Tetragonal Cs5KTe2H2 from first principles

This crystal was modelled from K3TeH (Pm-3m; itself a randomly generated crystal) by replacing 83.3% of the K by Cs in an ordered pattern.

Method
PBEsol: plane-wave DFT (Quantum ESPRESSO), gave the structure
PET-OMat-S: machine-learned potential, relaxed for itself

Computing times, on virtual CPUs of a shared server
Method | k-points | One run
PBEsol (Quantum ESPRESSO) | 5×5×5 | 3.3 min on 4 CPUs
PET-OMat-S | n/a | under 1 s on 1 CPU
One run is the wall time to compute the 10-atom cell from scratch, at fixed geometry with those k-points, plus any analysis of its bands, orbitals and charges, which differs between methods.

A machine-learned potential finds that this structure, once disturbed, distorts and gains at least 10 meV per atom. Spin-orbit coupling is left out of the properties listed below, though the crystal holds Te.

Structure
The crystal is tetragonal, I4/mmm (No. 139), with a = 8.149 Å, c = 11.198 Å. Its sites are H 4e (0, 0, 0.2660); Cs 8f (1/4, 1/4, 1/4), 2a (0, 0, 0); K 2b (0, 0, 1/2); Te 4c (0, 1/2, 0). Cs has 2 H at 2.89 to 2.98 and 4 Te at 4.02 to 4.07 Å.

Stability
At 0 K, PBEsol finds it unstable, with imaginary vibration at the zone centre (down to 33i cm⁻¹).

Properties
Property | PBEsol | PET-OMat-S
Band gap (eV) | 1.85 | n/a
Formation energy (eV/atom) | −0.700 | −0.678
Volume per atom (Å³) | 37.18 | 40.81
Bulk modulus (GPa) | 14 | 12
Harmonic-mean electron mass (m_e) | 0.410 | n/a
Harmonic-mean hole mass (m_e) | 0.54 | n/a
Shear modulus (GPa) | 10 | 9
Debye temperature from elasticity (K) | 150 | 143

In PBEsol the gap is direct in this ordered cell; the valence edge is mainly Te p.